Relaxed structures from a DFT study of Mo(NH2)(PF3)5 adsorbed on Mo/N-terminated β-Mo2N(001)

They can include metastable forms and reference structures, such as a clean host or a free molecule. Learned potentials proposed many of the starting structures, and made any amorphous part.

A slab (F15H2Mo109N55P5), relaxed in rev-vdW-DF2 with the first 108 atoms held:
186
Lattice="12.7318 0 0 0 12.7318 0 0 0 30" pbc="T T F"
Mo 2.132 0 6
Mo 6.376 0 6
Mo 10.62 0 6
Mo 2.132 4.244 6
Mo 6.376 4.244 6
Mo 10.62 4.244 6
Mo 2.132 8.488 6
Mo 6.376 8.488 6
Mo 10.62 8.488 6
N 0.01 0 6.094
N 4.254 0 6.094
N 8.498 0 6.094
N 0.01 4.244 6.094
N 4.254 4.244 6.094
N 8.498 4.244 6.094
N 0.01 8.488 6.094
N 4.254 8.488 6.094
N 8.498 8.488 6.094
Mo 0.01 2.122 6.189
Mo 4.254 2.122 6.189
Mo 8.498 2.122 6.189
Mo 0.01 6.366 6.189
Mo 4.254 6.366 6.189
Mo 8.498 6.366 6.189
Mo 0.01 10.61 6.189
Mo 4.254 10.61 6.189
Mo 8.498 10.61 6.189
Mo 2.132 2.122 7.997
Mo 6.376 2.122 7.997
Mo 10.62 2.122 7.997
Mo 2.132 6.366 7.997
Mo 6.376 6.366 7.997
Mo 10.62 6.366 7.997
Mo 2.132 10.61 7.997
Mo 6.376 10.61 7.997
Mo 10.62 10.61 7.997
N 2.132 0 8.091
N 6.376 0 8.091
N 10.62 0 8.091
N 2.132 4.244 8.091
N 6.376 4.244 8.091
N 10.62 4.244 8.091
N 2.132 8.488 8.091
N 6.376 8.488 8.091
N 10.62 8.488 8.091
Mo 0.01 0 8.185
Mo 4.254 0 8.185
Mo 8.498 0 8.185
Mo 0.01 4.244 8.185
Mo 4.254 4.244 8.185
Mo 8.498 4.244 8.185
Mo 0.01 8.488 8.185
Mo 4.254 8.488 8.185
Mo 8.498 8.488 8.185
Mo 0.01 2.122 9.993
Mo 4.254 2.122 9.993
Mo 8.498 2.122 9.993
Mo 0.01 6.366 9.993
Mo 4.254 6.366 9.993
Mo 8.498 6.366 9.993
Mo 0.01 10.61 9.993
Mo 4.254 10.61 9.993
Mo 8.498 10.61 9.993
N 2.132 2.122 10.088
N 6.376 2.122 10.088
N 10.62 2.122 10.088
N 2.132 6.366 10.088
N 6.376 6.366 10.088
N 10.62 6.366 10.088
N 2.132 10.61 10.088
N 6.376 10.61 10.088
N 10.62 10.61 10.088
Mo 2.132 0 10.182
Mo 6.376 0 10.182
Mo 10.62 0 10.182
Mo 2.132 4.244 10.182
Mo 6.376 4.244 10.182
Mo 10.62 4.244 10.182
Mo 2.132 8.488 10.182
Mo 6.376 8.488 10.182
Mo 10.62 8.488 10.182
Mo 0.01 0 11.99
Mo 4.254 0 11.99
Mo 8.498 0 11.99
Mo 0.01 4.244 11.99
Mo 4.254 4.244 11.99
Mo 8.498 4.244 11.99
Mo 0.01 8.488 11.99
Mo 4.254 8.488 11.99
Mo 8.498 8.488 11.99
N 0.01 2.122 12.084
N 4.254 2.122 12.084
N 8.498 2.122 12.084
N 0.01 6.366 12.084
N 4.254 6.366 12.084
N 8.498 6.366 12.084
N 0.01 10.61 12.084
N 4.254 10.61 12.084
N 8.498 10.61 12.084
Mo 2.132 2.122 12.178
Mo 6.376 2.122 12.178
Mo 10.62 2.122 12.178
Mo 2.132 6.366 12.178
Mo 6.376 6.366 12.178
Mo 10.62 6.366 12.178
Mo 2.132 10.61 12.178
Mo 6.376 10.61 12.178
Mo 10.62 10.61 12.178
N 0.011 4.25 14.036
N 0.011 8.481 14.037
N 0.009 0 14.06
N 4.253 0.001 14.059
Mo 6.375 0 14.146
N 8.498 0.001 14.058
Mo 10.624 0.002 14.145
Mo 6.375 4.247 14.149
N 8.499 4.247 14.059
Mo 10.63 4.249 14.138
Mo 2.121 4.252 14.14
N 4.253 4.252 14.052
N 4.25 8.483 14.055
Mo 6.376 8.487 14.149
N 8.498 8.487 14.06
Mo 10.628 8.481 14.137
Mo 2.129 12.729 14.146
Mo 2.121 8.484 14.154
Mo 0.014 2.129 14.271
Mo 4.248 2.122 14.255
Mo 8.504 2.123 14.254
Mo 0.001 6.368 14.287
Mo 4.231 6.367 14.277
Mo 8.501 6.367 14.263
Mo 0.017 10.606 14.27
Mo 4.246 10.613 14.256
Mo 8.504 10.612 14.254
Mo 2.147 2.113 15.966
Mo 6.382 2.113 15.959
Mo 10.603 2.114 15.957
Mo 4.292 4.192 16.046
Mo 2.168 6.362 16.045
Mo 6.376 6.368 15.959
Mo 10.608 6.366 15.965
Mo 4.294 8.542 16.049
Mo 2.15 10.616 15.97
Mo 6.381 10.619 15.96
Mo 10.6 10.617 15.952
Mo 0.008 0.007 16.056
Mo 4.258 0.005 16.058
Mo 8.499 0.002 16.055
Mo 8.465 4.233 16.056
Mo 12.727 4.226 16.066
Mo 8.467 8.505 16.056
Mo 12.729 8.524 16.064
N 6.379 0.001 16.311
N 2.137 4.212 16.267
N 6.374 4.242 16.334
N 10.598 4.234 16.274
N 2.141 8.508 16.287
N 6.376 8.493 16.334
N 10.601 8.492 16.277
N 2.134 12.729 16.315
N 10.621 12.73 16.316
N 2.624 6.294 18.21
H 3.071 5.371 18.282
H 3.426 6.936 18.256
F 12.576 4.237 18.411
F 12.54 8.817 18.393
F 11.189 6.194 18.737
F 1.848 9.786 19.188
P 12.4 5.472 19.507
P 0.84 8.646 19.665
F 3.366 3.643 19.84
F 4.725 7.863 20.036
Mo 1.573 6.534 20.262
F 11.484 4.617 20.465
F 12.713 9.563 20.619
P 2.392 4.392 20.857
F 1.388 3.196 21.087
P 3.555 7.556 21.073
F 3.474 8.991 21.722
F 3.257 4.194 22.157
F 4.435 6.869 22.183
P 0.591 6.744 22.329
F 11.811 7.224 22.447
F 0.45 5.482 23.287
F 1.18 7.738 23.421

A slab (F15H2Mo109N55P5), relaxed in rev-vdW-DF2 with the first 108 atoms held:
186
Lattice="12.7318 0 0 0 12.7318 0 0 0 30" pbc="T T F"
Mo 2.132 0 6
Mo 6.376 0 6
Mo 10.62 0 6
Mo 2.132 4.244 6
Mo 6.376 4.244 6
Mo 10.62 4.244 6
Mo 2.132 8.488 6
Mo 6.376 8.488 6
Mo 10.62 8.488 6
N 0.01 0 6.094
N 4.254 0 6.094
N 8.498 0 6.094
N 0.01 4.244 6.094
N 4.254 4.244 6.094
N 8.498 4.244 6.094
N 0.01 8.488 6.094
N 4.254 8.488 6.094
N 8.498 8.488 6.094
Mo 0.01 2.122 6.189
Mo 4.254 2.122 6.189
Mo 8.498 2.122 6.189
Mo 0.01 6.366 6.189
Mo 4.254 6.366 6.189
Mo 8.498 6.366 6.189
Mo 0.01 10.61 6.189
Mo 4.254 10.61 6.189
Mo 8.498 10.61 6.189
Mo 2.132 2.122 7.997
Mo 6.376 2.122 7.997
Mo 10.62 2.122 7.997
Mo 2.132 6.366 7.997
Mo 6.376 6.366 7.997
Mo 10.62 6.366 7.997
Mo 2.132 10.61 7.997
Mo 6.376 10.61 7.997
Mo 10.62 10.61 7.997
N 2.132 0 8.091
N 6.376 0 8.091
N 10.62 0 8.091
N 2.132 4.244 8.091
N 6.376 4.244 8.091
N 10.62 4.244 8.091
N 2.132 8.488 8.091
N 6.376 8.488 8.091
N 10.62 8.488 8.091
Mo 0.01 0 8.185
Mo 4.254 0 8.185
Mo 8.498 0 8.185
Mo 0.01 4.244 8.185
Mo 4.254 4.244 8.185
Mo 8.498 4.244 8.185
Mo 0.01 8.488 8.185
Mo 4.254 8.488 8.185
Mo 8.498 8.488 8.185
Mo 0.01 2.122 9.993
Mo 4.254 2.122 9.993
Mo 8.498 2.122 9.993
Mo 0.01 6.366 9.993
Mo 4.254 6.366 9.993
Mo 8.498 6.366 9.993
Mo 0.01 10.61 9.993
Mo 4.254 10.61 9.993
Mo 8.498 10.61 9.993
N 2.132 2.122 10.088
N 6.376 2.122 10.088
N 10.62 2.122 10.088
N 2.132 6.366 10.088
N 6.376 6.366 10.088
N 10.62 6.366 10.088
N 2.132 10.61 10.088
N 6.376 10.61 10.088
N 10.62 10.61 10.088
Mo 2.132 0 10.182
Mo 6.376 0 10.182
Mo 10.62 0 10.182
Mo 2.132 4.244 10.182
Mo 6.376 4.244 10.182
Mo 10.62 4.244 10.182
Mo 2.132 8.488 10.182
Mo 6.376 8.488 10.182
Mo 10.62 8.488 10.182
Mo 0.01 0 11.99
Mo 4.254 0 11.99
Mo 8.498 0 11.99
Mo 0.01 4.244 11.99
Mo 4.254 4.244 11.99
Mo 8.498 4.244 11.99
Mo 0.01 8.488 11.99
Mo 4.254 8.488 11.99
Mo 8.498 8.488 11.99
N 0.01 2.122 12.084
N 4.254 2.122 12.084
N 8.498 2.122 12.084
N 0.01 6.366 12.084
N 4.254 6.366 12.084
N 8.498 6.366 12.084
N 0.01 10.61 12.084
N 4.254 10.61 12.084
N 8.498 10.61 12.084
Mo 2.132 2.122 12.178
Mo 6.376 2.122 12.178
Mo 10.62 2.122 12.178
Mo 2.132 6.366 12.178
Mo 6.376 6.366 12.178
Mo 10.62 6.366 12.178
Mo 2.132 10.61 12.178
Mo 6.376 10.61 12.178
Mo 10.62 10.61 12.178
N 4.255 8.492 14.048
N 4.254 12.723 14.024
N 0.013 -0.001 14.06
N 8.495 -0.001 14.059
N 0.01 4.245 14.056
Mo 2.139 4.248 14.14
N 4.254 4.239 14.059
Mo 6.369 4.25 14.139
N 8.498 4.246 14.057
Mo 10.62 4.242 14.149
N 0.011 8.492 14.055
Mo 2.14 8.489 14.137
Mo 6.366 8.491 14.144
N 8.498 8.494 14.055
Mo 10.62 8.497 14.148
Mo 2.154 12.724 14.152
Mo 6.352 12.723 14.153
Mo 10.62 12.727 14.156
Mo 0.017 2.125 14.257
Mo 4.255 2.102 14.284
Mo 8.494 2.125 14.257
Mo 0.018 6.367 14.253
Mo 4.254 6.373 14.27
Mo 8.493 6.367 14.253
Mo 0.005 10.613 14.261
Mo 4.255 10.631 14.286
Mo 8.499 10.614 14.262
Mo 2.096 2.134 15.951
Mo 6.416 2.136 15.95
Mo 10.623 2.133 15.965
Mo 2.122 6.358 15.961
Mo 6.388 6.361 15.963
Mo 10.622 6.362 15.958
Mo 8.521 8.462 16.048
Mo 12.711 8.469 16.049
Mo 2.113 10.602 15.963
Mo 6.409 10.604 15.963
Mo 10.624 10.61 15.961
Mo 4.249 0.046 16.144
Mo 8.526 0.034 16.054
Mo 12.707 0.026 16.056
Mo 0.009 4.252 16.055
Mo 4.253 4.254 16.056
Mo 8.497 4.253 16.055
Mo 4.25 8.494 16.063
N 2.106 0.003 16.282
N 6.393 0.006 16.285
N 10.616 0.005 16.336
N 2.131 4.242 16.31
N 6.376 4.245 16.309
N 10.619 4.248 16.312
N 2.115 8.465 16.27
N 6.383 8.472 16.284
N 10.615 8.488 16.33
N 4.22 0.541 18.276
H 4.937 1.275 18.342
H 3.343 1.067 18.381
F 2.134 10.401 18.365
F 6.747 10.402 18.385
F 4.13 9.03 18.559
F 7.647 12.485 19.146
P 3.389 10.205 19.413
P 6.558 11.427 19.641
F 1.501 1.094 19.849
F 5.615 2.569 20.305
F 2.597 9.2 20.336
Mo 4.418 12.084 20.26
F 7.52 10.628 20.603
P 2.251 0.1 20.844
F 1.072 11.795 21.015
P 5.386 1.293 21.227
F 6.841 1.207 21.829
F 2.006 0.913 22.171
F 5.149 9.49 22.314
P 4.622 10.99 22.27
F 4.697 2.026 22.438
F 3.35 10.757 23.196
F 5.579 11.548 23.41

A slab (F15H2Mo109N55P5), relaxed in rev-vdW-DF2 with the first 108 atoms held:
186
Lattice="12.7318 0 0 0 12.7318 0 0 0 30" pbc="T T F"
Mo 2.132 0 6
Mo 6.376 0 6
Mo 10.62 0 6
Mo 2.132 4.244 6
Mo 6.376 4.244 6
Mo 10.62 4.244 6
Mo 2.132 8.488 6
Mo 6.376 8.488 6
Mo 10.62 8.488 6
N 0.01 0 6.094
N 4.254 0 6.094
N 8.498 0 6.094
N 0.01 4.244 6.094
N 4.254 4.244 6.094
N 8.498 4.244 6.094
N 0.01 8.488 6.094
N 4.254 8.488 6.094
N 8.498 8.488 6.094
Mo 0.01 2.122 6.189
Mo 4.254 2.122 6.189
Mo 8.498 2.122 6.189
Mo 0.01 6.366 6.189
Mo 4.254 6.366 6.189
Mo 8.498 6.366 6.189
Mo 0.01 10.61 6.189
Mo 4.254 10.61 6.189
Mo 8.498 10.61 6.189
Mo 2.132 2.122 7.997
Mo 6.376 2.122 7.997
Mo 10.62 2.122 7.997
Mo 2.132 6.366 7.997
Mo 6.376 6.366 7.997
Mo 10.62 6.366 7.997
Mo 2.132 10.61 7.997
Mo 6.376 10.61 7.997
Mo 10.62 10.61 7.997
N 2.132 0 8.091
N 6.376 0 8.091
N 10.62 0 8.091
N 2.132 4.244 8.091
N 6.376 4.244 8.091
N 10.62 4.244 8.091
N 2.132 8.488 8.091
N 6.376 8.488 8.091
N 10.62 8.488 8.091
Mo 0.01 0 8.185
Mo 4.254 0 8.185
Mo 8.498 0 8.185
Mo 0.01 4.244 8.185
Mo 4.254 4.244 8.185
Mo 8.498 4.244 8.185
Mo 0.01 8.488 8.185
Mo 4.254 8.488 8.185
Mo 8.498 8.488 8.185
Mo 0.01 2.122 9.993
Mo 4.254 2.122 9.993
Mo 8.498 2.122 9.993
Mo 0.01 6.366 9.993
Mo 4.254 6.366 9.993
Mo 8.498 6.366 9.993
Mo 0.01 10.61 9.993
Mo 4.254 10.61 9.993
Mo 8.498 10.61 9.993
N 2.132 2.122 10.088
N 6.376 2.122 10.088
N 10.62 2.122 10.088
N 2.132 6.366 10.088
N 6.376 6.366 10.088
N 10.62 6.366 10.088
N 2.132 10.61 10.088
N 6.376 10.61 10.088
N 10.62 10.61 10.088
Mo 2.132 0 10.182
Mo 6.376 0 10.182
Mo 10.62 0 10.182
Mo 2.132 4.244 10.182
Mo 6.376 4.244 10.182
Mo 10.62 4.244 10.182
Mo 2.132 8.488 10.182
Mo 6.376 8.488 10.182
Mo 10.62 8.488 10.182
Mo 0.01 0 11.99
Mo 4.254 0 11.99
Mo 8.498 0 11.99
Mo 0.01 4.244 11.99
Mo 4.254 4.244 11.99
Mo 8.498 4.244 11.99
Mo 0.01 8.488 11.99
Mo 4.254 8.488 11.99
Mo 8.498 8.488 11.99
N 0.01 2.122 12.084
N 4.254 2.122 12.084
N 8.498 2.122 12.084
N 0.01 6.366 12.084
N 4.254 6.366 12.084
N 8.498 6.366 12.084
N 0.01 10.61 12.084
N 4.254 10.61 12.084
N 8.498 10.61 12.084
Mo 2.132 2.122 12.178
Mo 6.376 2.122 12.178
Mo 10.62 2.122 12.178
Mo 2.132 6.366 12.178
Mo 6.376 6.366 12.178
Mo 10.62 6.366 12.178
Mo 2.132 10.61 12.178
Mo 6.376 10.61 12.178
Mo 10.62 10.61 12.178
N 4.254 4.254 14.048
N 0.014 8.484 14.035
N 4.251 8.485 14.044
Mo 6.374 0.005 14.146
N 8.498 0.003 14.058
Mo 10.622 0.007 14.146
Mo 6.373 4.245 14.145
N 8.498 4.246 14.062
N 0.007 4.251 14.055
Mo 2.131 4.25 14.129
Mo 2.127 8.49 14.14
Mo 6.366 8.488 14.149
N 8.497 8.488 14.06
Mo 10.63 8.482 14.138
N 0.011 12.73 14.059
Mo 2.132 12.725 14.15
N 4.253 12.73 14.059
Mo 10.621 4.247 14.155
Mo 0.012 2.122 14.261
Mo 4.256 2.122 14.257
Mo 8.501 2.124 14.254
Mo 0.004 6.372 14.277
Mo 4.239 6.372 14.285
Mo 8.498 6.368 14.262
Mo 0.02 10.608 14.268
Mo 4.246 10.609 14.266
Mo 8.498 10.612 14.254
Mo 10.6 10.623 15.947
Mo 2.134 2.109 15.963
Mo 6.383 2.118 15.964
Mo 10.618 2.121 15.965
Mo 4.277 4.196 16.044
Mo 12.723 4.217 16.049
Mo 2.156 6.357 16.041
Mo 6.386 6.358 15.962
Mo 10.611 6.36 15.963
Mo 2.136 10.613 15.968
Mo 6.397 10.624 15.951
Mo 0.003 0.011 16.056
Mo 4.262 0.013 16.056
Mo 8.498 0.003 16.056
Mo 8.495 4.239 16.059
Mo 4.293 8.531 16.065
Mo 8.486 8.5 16.056
Mo 12.704 8.522 16.062
N 6.379 0.003 16.316
N 10.618 0.003 16.316
N 2.128 4.203 16.254
N 6.38 4.239 16.318
N 10.614 4.241 16.327
N 2.13 8.499 16.262
N 6.387 8.492 16.314
N 10.597 8.492 16.285
N 2.134 12.725 16.316
N 2.556 6.159 18.214
H 3.581 6.245 18.174
H 2.409 5.15 18.33
F 12.551 8.868 18.369
F 4.284 8.813 18.465
F 2.356 10.204 18.835
F 11.509 6.837 19.12
F 0.781 3.938 19.638
P 12.667 7.807 19.63
P 3.078 8.987 19.587
F 5.054 5.465 19.993
Mo 2.02 7.051 20.276
F 3.946 9.885 20.549
F 11.747 8.681 20.571
P 0.991 4.989 20.822
P 4.131 6.259 21.021
F 12.247 4.969 21.375
F 5.221 7.286 21.517
F 1.623 3.992 21.866
F 4.232 5.247 22.222
P 1.637 7.909 22.374
F 1.265 9.446 22.548
F 0.475 7.336 23.294
F 2.778 7.88 23.483

A slab (F15H2Mo109N55P5), relaxed in rev-vdW-DF2 with the first 108 atoms held:
186
Lattice="12.7318 0 0 0 12.7318 0 0 0 30" pbc="T T F"
Mo 2.132 0 6
Mo 6.376 0 6
Mo 10.62 0 6
Mo 2.132 4.244 6
Mo 6.376 4.244 6
Mo 10.62 4.244 6
Mo 2.132 8.488 6
Mo 6.376 8.488 6
Mo 10.62 8.488 6
N 0.01 0 6.094
N 4.254 0 6.094
N 8.498 0 6.094
N 0.01 4.244 6.094
N 4.254 4.244 6.094
N 8.498 4.244 6.094
N 0.01 8.488 6.094
N 4.254 8.488 6.094
N 8.498 8.488 6.094
Mo 0.01 2.122 6.189
Mo 4.254 2.122 6.189
Mo 8.498 2.122 6.189
Mo 0.01 6.366 6.189
Mo 4.254 6.366 6.189
Mo 8.498 6.366 6.189
Mo 0.01 10.61 6.189
Mo 4.254 10.61 6.189
Mo 8.498 10.61 6.189
Mo 2.132 2.122 7.997
Mo 6.376 2.122 7.997
Mo 10.62 2.122 7.997
Mo 2.132 6.366 7.997
Mo 6.376 6.366 7.997
Mo 10.62 6.366 7.997
Mo 2.132 10.61 7.997
Mo 6.376 10.61 7.997
Mo 10.62 10.61 7.997
N 2.132 0 8.091
N 6.376 0 8.091
N 10.62 0 8.091
N 2.132 4.244 8.091
N 6.376 4.244 8.091
N 10.62 4.244 8.091
N 2.132 8.488 8.091
N 6.376 8.488 8.091
N 10.62 8.488 8.091
Mo 0.01 0 8.185
Mo 4.254 0 8.185
Mo 8.498 0 8.185
Mo 0.01 4.244 8.185
Mo 4.254 4.244 8.185
Mo 8.498 4.244 8.185
Mo 0.01 8.488 8.185
Mo 4.254 8.488 8.185
Mo 8.498 8.488 8.185
Mo 0.01 2.122 9.993
Mo 4.254 2.122 9.993
Mo 8.498 2.122 9.993
Mo 0.01 6.366 9.993
Mo 4.254 6.366 9.993
Mo 8.498 6.366 9.993
Mo 0.01 10.61 9.993
Mo 4.254 10.61 9.993
Mo 8.498 10.61 9.993
N 2.132 2.122 10.088
N 6.376 2.122 10.088
N 10.62 2.122 10.088
N 2.132 6.366 10.088
N 6.376 6.366 10.088
N 10.62 6.366 10.088
N 2.132 10.61 10.088
N 6.376 10.61 10.088
N 10.62 10.61 10.088
Mo 2.132 0 10.182
Mo 6.376 0 10.182
Mo 10.62 0 10.182
Mo 2.132 4.244 10.182
Mo 6.376 4.244 10.182
Mo 10.62 4.244 10.182
Mo 2.132 8.488 10.182
Mo 6.376 8.488 10.182
Mo 10.62 8.488 10.182
Mo 0.01 0 11.99
Mo 4.254 0 11.99
Mo 8.498 0 11.99
Mo 0.01 4.244 11.99
Mo 4.254 4.244 11.99
Mo 8.498 4.244 11.99
Mo 0.01 8.488 11.99
Mo 4.254 8.488 11.99
Mo 8.498 8.488 11.99
N 0.01 2.122 12.084
N 4.254 2.122 12.084
N 8.498 2.122 12.084
N 0.01 6.366 12.084
N 4.254 6.366 12.084
N 8.498 6.366 12.084
N 0.01 10.61 12.084
N 4.254 10.61 12.084
N 8.498 10.61 12.084
Mo 2.132 2.122 12.178
Mo 6.376 2.122 12.178
Mo 10.62 2.122 12.178
Mo 2.132 6.366 12.178
Mo 6.376 6.366 12.178
Mo 10.62 6.366 12.178
Mo 2.132 10.61 12.178
Mo 6.376 10.61 12.178
Mo 10.62 10.61 12.178
N 8.499 0.006 14.036
N 8.499 4.237 14.037
N 0.009 0.008 14.052
Mo 2.131 0.003 14.149
N 4.255 0.003 14.059
Mo 6.386 0.005 14.138
Mo 10.609 0.008 14.14
N 0.006 4.239 14.055
Mo 2.132 4.243 14.149
N 4.254 4.243 14.06
Mo 6.384 4.237 14.137
N 0.009 8.489 14.059
Mo 2.131 8.488 14.146
N 4.254 8.489 14.058
Mo 6.38 8.489 14.145
N 8.497 8.487 14.06
Mo 10.617 8.485 14.146
Mo 10.609 4.24 14.154
Mo 4.257 2.123 14.263
Mo 8.489 2.124 14.287
Mo 12.719 2.123 14.277
Mo 0.002 6.369 14.256
Mo 4.261 6.368 14.254
Mo 8.505 6.362 14.27
Mo 0.004 10.609 14.255
Mo 4.261 10.611 14.254
Mo 8.502 10.616 14.271
Mo 2.132 2.124 15.959
Mo 6.364 2.122 15.965
Mo 10.656 2.118 16.045
Mo 0.05 4.298 16.049
Mo 2.137 6.375 15.96
Mo 6.356 6.373 15.952
Mo 10.638 6.372 15.97
Mo 2.138 10.601 15.959
Mo 6.359 10.602 15.957
Mo 10.635 10.601 15.966
Mo 0.048 12.68 16.046
Mo 4.223 4.261 16.056
Mo 8.485 4.279 16.064
Mo 0.014 8.492 16.058
Mo 4.255 8.49 16.056
Mo 8.496 8.494 16.056
Mo 4.221 12.721 16.056
Mo 8.483 12.714 16.066
N 2.132 4.249 16.334
N 6.357 4.248 16.277
N 10.629 4.263 16.287
N 2.135 8.489 16.311
N 6.377 8.486 16.316
N 10.621 8.485 16.315
N 2.13 12.73 16.334
N 6.354 12.722 16.274
N 10.625 12.7 16.266
N 11.112 2.049 18.21
H 11.557 1.125 18.281
H 11.914 2.69 18.256
F 8.296 4.57 18.393
F 8.334 12.724 18.411
F 6.946 1.948 18.74
F 10.334 5.541 19.191
P 8.158 1.226 19.509
P 9.328 4.4 19.666
F 11.853 12.127 19.84
F 0.482 3.617 20.033
Mo 10.062 2.288 20.263
F 7.243 0.369 20.467
F 8.466 5.315 20.62
P 10.883 0.147 20.858
P 12.045 3.312 21.071
F 9.879 11.683 21.093
F 11.965 4.747 21.72
F 0.195 2.626 22.181
F 11.752 12.681 22.155
P 9.083 2.497 22.331
F 7.571 2.976 22.451
F 8.944 1.236 23.29
F 9.671 3.493 23.422
